Relaxed structures from a DFT study of CH3CHCH2 adsorbed on Al-terminated θ-CuAl2(001)

They can include metastable forms and reference structures, such as a clean host or a free molecule. Learned potentials proposed many of the starting structures, and made any amorphous part.

A slab (Al64C3Cu24H6), relaxed in rev-vdW-DF2 with the first 48 atoms held:
97
Lattice="12.0884 0 0 0 12.0884 0 0 0 25" pbc="T T F"
Al 3.979 0.957 6
Al 10.023 0.957 6
Al 0.957 2.065 6
Al 7.001 2.065 6
Al 5.088 3.979 6
Al 11.132 3.979 6
Al 2.065 5.088 6
Al 8.11 5.088 6
Al 3.979 7.001 6
Al 10.023 7.001 6
Al 0.957 8.11 6
Al 7.001 8.11 6
Al 5.088 10.023 6
Al 11.132 10.023 6
Al 2.065 11.132 6
Al 8.11 11.132 6
Cu 0 0 7.218
Cu 6.044 0 7.218
Cu 3.022 3.022 7.218
Cu 9.066 3.022 7.218
Cu 0 6.044 7.218
Cu 6.044 6.044 7.218
Cu 3.022 9.066 7.218
Cu 9.066 9.066 7.218
Al 2.065 0.957 8.435
Al 8.11 0.957 8.435
Al 5.088 2.065 8.435
Al 11.132 2.065 8.435
Al 0.957 3.979 8.435
Al 7.001 3.979 8.435
Al 3.979 5.088 8.435
Al 10.023 5.088 8.435
Al 2.065 7.001 8.435
Al 8.11 7.001 8.435
Al 5.088 8.11 8.435
Al 11.132 8.11 8.435
Al 0.957 10.023 8.435
Al 7.001 10.023 8.435
Al 3.979 11.132 8.435
Al 10.023 11.132 8.435
Cu 0 0 9.653
Cu 6.044 0 9.653
Cu 3.022 3.022 9.653
Cu 9.066 3.022 9.653
Cu 0 6.044 9.653
Cu 6.044 6.044 9.653
Cu 3.022 9.066 9.653
Cu 9.066 9.066 9.653
Al 10.023 0.938 10.814
Al 4.015 0.993 10.829
Al 0.949 2.083 10.801
Al 11.14 3.961 10.801
Al 2.065 5.105 10.813
Al 8.077 5.054 10.825
Al 3.963 7 10.819
Al 9.981 6.958 10.813
Al 0.941 8.124 10.809
Al 6.982 8.114 10.809
Al 5.107 10.018 10.809
Al 11.146 10.008 10.809
Al 8.125 11.132 10.819
Al 2.11 11.176 10.814
Al 6.977 2.092 10.892
Al 5.111 3.951 10.889
Cu 0.023 0.002 12.118
Cu 6.069 0.018 12.139
Cu 3.029 3.043 12.116
Cu 9.062 2.997 12.116
Cu 6.017 6.025 12.139
Cu 12.064 6.04 12.117
Cu 9.064 9.04 12.118
Cu 3.023 9.09 12.118
Al 8.239 0.831 13.059
Al 2.082 0.949 13.092
Al 11.169 2.087 13.106
Al 0.924 3.96 13.108
Al 10.004 5.094 13.091
Al 3.847 5.211 13.056
Al 8.123 6.975 13.095
Al 2.013 7.051 13.139
Al 5.106 8.15 13.107
Al 11.16 8.137 13.09
Al 0.924 9.991 13.087
Al 6.982 9.982 13.107
Al 10.074 11.079 13.139
Al 3.965 11.15 13.096
Al 7.246 4.222 13.34
Al 4.82 1.794 13.365
C 5.365 2.675 15.081
C 6.731 3.386 15.105
H 7.52 2.612 15.212
H 4.561 3.417 15.261
H 5.292 1.949 15.915
H 6.133 5.191 16.184
C 6.851 4.359 16.285
H 7.859 4.798 16.362
H 6.628 3.851 17.24

A slab (Al64C3Cu24H6), relaxed in rev-vdW-DF2 with the first 48 atoms held:
97
Lattice="12.0884 0 0 0 12.0884 0 0 0 25" pbc="T T F"
Al 3.979 0.957 6
Al 10.023 0.957 6
Al 0.957 2.065 6
Al 7.001 2.065 6
Al 5.088 3.979 6
Al 11.132 3.979 6
Al 2.065 5.088 6
Al 8.11 5.088 6
Al 3.979 7.001 6
Al 10.023 7.001 6
Al 0.957 8.11 6
Al 7.001 8.11 6
Al 5.088 10.023 6
Al 11.132 10.023 6
Al 2.065 11.132 6
Al 8.11 11.132 6
Cu 0 0 7.218
Cu 6.044 0 7.218
Cu 3.022 3.022 7.218
Cu 9.066 3.022 7.218
Cu 0 6.044 7.218
Cu 6.044 6.044 7.218
Cu 3.022 9.066 7.218
Cu 9.066 9.066 7.218
Al 2.065 0.957 8.435
Al 8.11 0.957 8.435
Al 5.088 2.065 8.435
Al 11.132 2.065 8.435
Al 0.957 3.979 8.435
Al 7.001 3.979 8.435
Al 3.979 5.088 8.435
Al 10.023 5.088 8.435
Al 2.065 7.001 8.435
Al 8.11 7.001 8.435
Al 5.088 8.11 8.435
Al 11.132 8.11 8.435
Al 0.957 10.023 8.435
Al 7.001 10.023 8.435
Al 3.979 11.132 8.435
Al 10.023 11.132 8.435
Cu 0 0 9.653
Cu 6.044 0 9.653
Cu 3.022 3.022 9.653
Cu 9.066 3.022 9.653
Cu 0 6.044 9.653
Cu 6.044 6.044 9.653
Cu 3.022 9.066 9.653
Cu 9.066 9.066 9.653
Al 3.964 0.942 10.809
Al 10.005 0.949 10.802
Al 0.914 2.107 10.813
Al 6.982 2.065 10.815
Al 5.088 3.964 10.819
Al 11.098 4.011 10.825
Al 2.071 5.107 10.808
Al 3.974 6.982 10.809
Al 0.956 8.126 10.818
Al 7.038 8.073 10.83
Al 5.132 9.979 10.814
Al 11.149 10.024 10.813
Al 2.08 11.147 10.808
Al 8.128 11.14 10.801
Al 8.137 5.111 10.891
Al 9.995 6.977 10.89
Cu 12.085 0.024 12.117
Cu 2.996 3.025 12.118
Cu 9.041 3.028 12.117
Cu 6.063 6.02 12.139
Cu 12.071 6.072 12.138
Cu 3.046 9.066 12.119
Cu 9.087 9.06 12.116
Cu 6.046 12.066 12.118
Al 2.092 0.928 13.09
Al 8.132 0.919 13.106
Al 5.035 2.016 13.138
Al 11.139 2.086 13.091
Al 6.876 3.85 13.059
Al 0.931 3.966 13.094
Al 3.938 5.106 13.107
Al 2.106 6.983 13.107
Al 5.106 8.124 13.096
Al 11.256 8.242 13.056
Al 6.993 10.007 13.092
Al 1.007 10.076 13.139
Al 3.947 11.165 13.087
Al 10.005 11.164 13.108
Al 10.265 4.846 13.337
Al 7.837 7.269 13.365
C 9.442 5.367 15.106
C 8.723 6.729 15.08
H 8.673 4.574 15.226
H 9.462 7.537 15.257
H 7.999 6.801 15.916
H 11.256 5.982 16.16
C 10.429 5.261 16.276
H 10.873 4.256 16.356
H 9.93 5.489 17.235

A slab (Al64C3Cu24H6), relaxed in rev-vdW-DF2 with the first 48 atoms held:
97
Lattice="12.0884 0 0 0 12.0884 0 0 0 25" pbc="T T F"
Al 3.979 0.957 6
Al 10.023 0.957 6
Al 0.957 2.065 6
Al 7.001 2.065 6
Al 5.088 3.979 6
Al 11.132 3.979 6
Al 2.065 5.088 6
Al 8.11 5.088 6
Al 3.979 7.001 6
Al 10.023 7.001 6
Al 0.957 8.11 6
Al 7.001 8.11 6
Al 5.088 10.023 6
Al 11.132 10.023 6
Al 2.065 11.132 6
Al 8.11 11.132 6
Cu 0 0 7.218
Cu 6.044 0 7.218
Cu 3.022 3.022 7.218
Cu 9.066 3.022 7.218
Cu 0 6.044 7.218
Cu 6.044 6.044 7.218
Cu 3.022 9.066 7.218
Cu 9.066 9.066 7.218
Al 2.065 0.957 8.435
Al 8.11 0.957 8.435
Al 5.088 2.065 8.435
Al 11.132 2.065 8.435
Al 0.957 3.979 8.435
Al 7.001 3.979 8.435
Al 3.979 5.088 8.435
Al 10.023 5.088 8.435
Al 2.065 7.001 8.435
Al 8.11 7.001 8.435
Al 5.088 8.11 8.435
Al 11.132 8.11 8.435
Al 0.957 10.023 8.435
Al 7.001 10.023 8.435
Al 3.979 11.132 8.435
Al 10.023 11.132 8.435
Cu 0 0 9.653
Cu 6.044 0 9.653
Cu 3.022 3.022 9.653
Cu 9.066 3.022 9.653
Cu 0 6.044 9.653
Cu 6.044 6.044 9.653
Cu 3.022 9.066 9.653
Cu 9.066 9.066 9.653
Al 3.959 0.958 10.813
Al 0.963 2.086 10.775
Al 6.993 2.074 10.806
Al 5.091 3.974 10.823
Al 11.167 3.974 10.788
Al 8.122 5.083 10.809
Al 3.928 6.978 10.757
Al 10.003 6.982 10.791
Al 0.974 8.09 10.85
Al 6.977 8.116 10.815
Al 5.079 10.005 10.83
Al 11.156 10.005 10.798
Al 2.067 11.149 10.812
Al 8.126 11.15 10.814
Al 10.037 0.963 10.86
Al 2.021 5.091 10.888
Cu 12.087 0.036 12.136
Cu 9.112 3.004 12.135
Cu 6.059 6.025 12.119
Cu 0 6.052 12.105
Cu 2.991 9.055 12.148
Cu 9.046 9.065 12.116
Cu 6.029 12.073 12.125
Cu 3.008 3.076 12.155
Al 11.405 2.309 13.032
Al 3.864 5.296 12.971
Al 8.131 0.912 13.101
Al 2.059 1.012 13.134
Al 5.115 2.089 13.1
Al 6.998 3.918 13.096
Al 10.019 5.107 13.089
Al 8.149 6.956 13.092
Al 5.056 8.079 13.111
Al 11.115 8.134 13.071
Al 6.919 9.944 13.08
Al 0.886 10.017 13.08
Al 9.993 11.15 13.103
Al 3.896 11.203 13.083
Al 1.824 7.223 13.48
Al 1.149 4.251 13.567
C 1.212 5.149 15.388
C 1.717 6.605 15.422
H 0.142 5.13 15.675
H 2.783 6.603 15.721
H 1.743 4.51 16.116
H 11.962 7.563 16.1
C 0.938 7.498 16.389
H 1.333 8.526 16.414
H 0.97 7.096 17.418

A slab (Al64C3Cu24H6), relaxed in rev-vdW-DF2 with the first 48 atoms held:
97
Lattice="12.0884 0 0 0 12.0884 0 0 0 25" pbc="T T F"
Al 3.979 0.957 6
Al 10.023 0.957 6
Al 0.957 2.065 6
Al 7.001 2.065 6
Al 5.088 3.979 6
Al 11.132 3.979 6
Al 2.065 5.088 6
Al 8.11 5.088 6
Al 3.979 7.001 6
Al 10.023 7.001 6
Al 0.957 8.11 6
Al 7.001 8.11 6
Al 5.088 10.023 6
Al 11.132 10.023 6
Al 2.065 11.132 6
Al 8.11 11.132 6
Cu 0 0 7.218
Cu 6.044 0 7.218
Cu 3.022 3.022 7.218
Cu 9.066 3.022 7.218
Cu 0 6.044 7.218
Cu 6.044 6.044 7.218
Cu 3.022 9.066 7.218
Cu 9.066 9.066 7.218
Al 2.065 0.957 8.435
Al 8.11 0.957 8.435
Al 5.088 2.065 8.435
Al 11.132 2.065 8.435
Al 0.957 3.979 8.435
Al 7.001 3.979 8.435
Al 3.979 5.088 8.435
Al 10.023 5.088 8.435
Al 2.065 7.001 8.435
Al 8.11 7.001 8.435
Al 5.088 8.11 8.435
Al 11.132 8.11 8.435
Al 0.957 10.023 8.435
Al 7.001 10.023 8.435
Al 3.979 11.132 8.435
Al 10.023 11.132 8.435
Cu 0 0 9.653
Cu 6.044 0 9.653
Cu 3.022 3.022 9.653
Cu 9.066 3.022 9.653
Cu 0 6.044 9.653
Cu 6.044 6.044 9.653
Cu 3.022 9.066 9.653
Cu 9.066 9.066 9.653
Al 3.934 0.935 10.758
Al 10.009 0.935 10.794
Al 6.975 2.07 10.816
Al 5.075 3.958 10.832
Al 11.155 3.962 10.796
Al 2.063 5.105 10.817
Al 8.117 5.099 10.823
Al 3.957 7.003 10.813
Al 0.959 8.135 10.782
Al 6.993 8.116 10.811
Al 5.091 10.017 10.819
Al 11.162 10.019 10.787
Al 8.13 11.125 10.81
Al 0.974 2.045 10.863
Al 10.031 7.003 10.854
Al 2.025 11.138 10.913
Cu 0.008 0.01 12.107
Cu 2.988 3.023 12.145
Cu 9.032 3.018 12.119
Cu 6.028 6.023 12.132
Cu 12.084 6.081 12.133
Cu 9.104 9.047 12.131
Cu 6.081 12.069 12.109
Cu 3.003 9.125 12.152
Al 11.372 8.335 13.036
Al 3.908 11.323 12.988
Al 8.182 0.883 13.082
Al 5.007 1.983 13.147
Al 11.115 2.097 13.072
Al 6.876 3.859 13.074
Al 0.882 3.971 13.091
Al 9.997 5.098 13.106
Al 3.888 5.17 13.084
Al 8.136 6.951 13.102
Al 2.051 7.067 13.138
Al 5.106 8.134 13.102
Al 6.993 9.96 13.094
Al 10.061 11.121 13.122
Al 1.916 1.127 13.444
Al 1.095 10.267 13.568
C 1.521 0.555 15.363
C 1.515 11.104 15.372
H 0.488 0.912 15.536
H 2.509 10.724 15.673
H 0.794 10.708 16.113
H 3.502 0.893 16.213
C 2.451 1.172 16.406
H 2.396 2.274 16.41
H 2.206 0.819 17.424

A slab (Al64C3Cu24H6), relaxed in rev-vdW-DF2 with the first 48 atoms held:
97
Lattice="12.0884 0 0 0 12.0884 0 0 0 25" pbc="T T F"
Al 3.979 0.957 6
Al 10.023 0.957 6
Al 0.957 2.065 6
Al 7.001 2.065 6
Al 5.088 3.979 6
Al 11.132 3.979 6
Al 2.065 5.088 6
Al 8.11 5.088 6
Al 3.979 7.001 6
Al 10.023 7.001 6
Al 0.957 8.11 6
Al 7.001 8.11 6
Al 5.088 10.023 6
Al 11.132 10.023 6
Al 2.065 11.132 6
Al 8.11 11.132 6
Cu 0 0 7.218
Cu 6.044 0 7.218
Cu 3.022 3.022 7.218
Cu 9.066 3.022 7.218
Cu 0 6.044 7.218
Cu 6.044 6.044 7.218
Cu 3.022 9.066 7.218
Cu 9.066 9.066 7.218
Al 2.065 0.957 8.435
Al 8.11 0.957 8.435
Al 5.088 2.065 8.435
Al 11.132 2.065 8.435
Al 0.957 3.979 8.435
Al 7.001 3.979 8.435
Al 3.979 5.088 8.435
Al 10.023 5.088 8.435
Al 2.065 7.001 8.435
Al 8.11 7.001 8.435
Al 5.088 8.11 8.435
Al 11.132 8.11 8.435
Al 0.957 10.023 8.435
Al 7.001 10.023 8.435
Al 3.979 11.132 8.435
Al 10.023 11.132 8.435
Cu 0 0 9.653
Cu 6.044 0 9.653
Cu 3.022 3.022 9.653
Cu 9.066 3.022 9.653
Cu 0 6.044 9.653
Cu 6.044 6.044 9.653
Cu 3.022 9.066 9.653
Cu 9.066 9.066 9.653
Al 10.002 0.956 10.824
Al 0.964 2.068 10.823
Al 6.992 2.089 10.814
Al 11.166 3.949 10.771
Al 5.107 3.972 10.811
Al 2.08 5.094 10.824
Al 3.974 6.979 10.826
Al 10 6.972 10.807
Al 0.956 8.122 10.821
Al 6.955 8.161 10.752
Al 5.08 10.041 10.826
Al 11.146 10.022 10.819
Al 2.085 11.152 10.807
Al 8.116 11.15 10.823
Al 3.99 0.968 10.851
Al 8.077 5.049 10.897
Cu 6.032 0.012 12.13
Cu 12.077 0.017 12.12
Cu 3.027 3.012 12.127
Cu 9.051 3.037 12.122
Cu 6.057 6.032 12.128
Cu 0.002 6.059 12.132
Cu 3.032 9.054 12.122
Cu 9.082 9.075 12.129
Al 10.028 5.11 13.016
Al 8.129 7.011 12.964
Al 11.243 8.222 13.05
Al 2.087 0.92 13.11
Al 8.103 0.965 13.124
Al 11.148 2.114 13.103
Al 5.209 2.196 13.076
Al 0.933 3.958 13.108
Al 3.993 5.069 13.134
Al 2.141 6.934 13.093
Al 5.134 8.138 13.098
Al 6.98 10.006 13.106
Al 0.996 10.067 13.136
Al 3.941 11.153 13.115
Al 9.967 11.203 13.095
Al 7.057 4.043 13.421
C 8.906 5.844 14.719
C 7.896 4.758 15.131
H 8.533 6.847 15.052
H 9.86 5.824 15.292
H 8.46 3.897 15.533
H 6.29 6.088 15.781
C 6.895 5.251 16.177
H 6.193 4.455 16.471
H 7.395 5.612 17.094
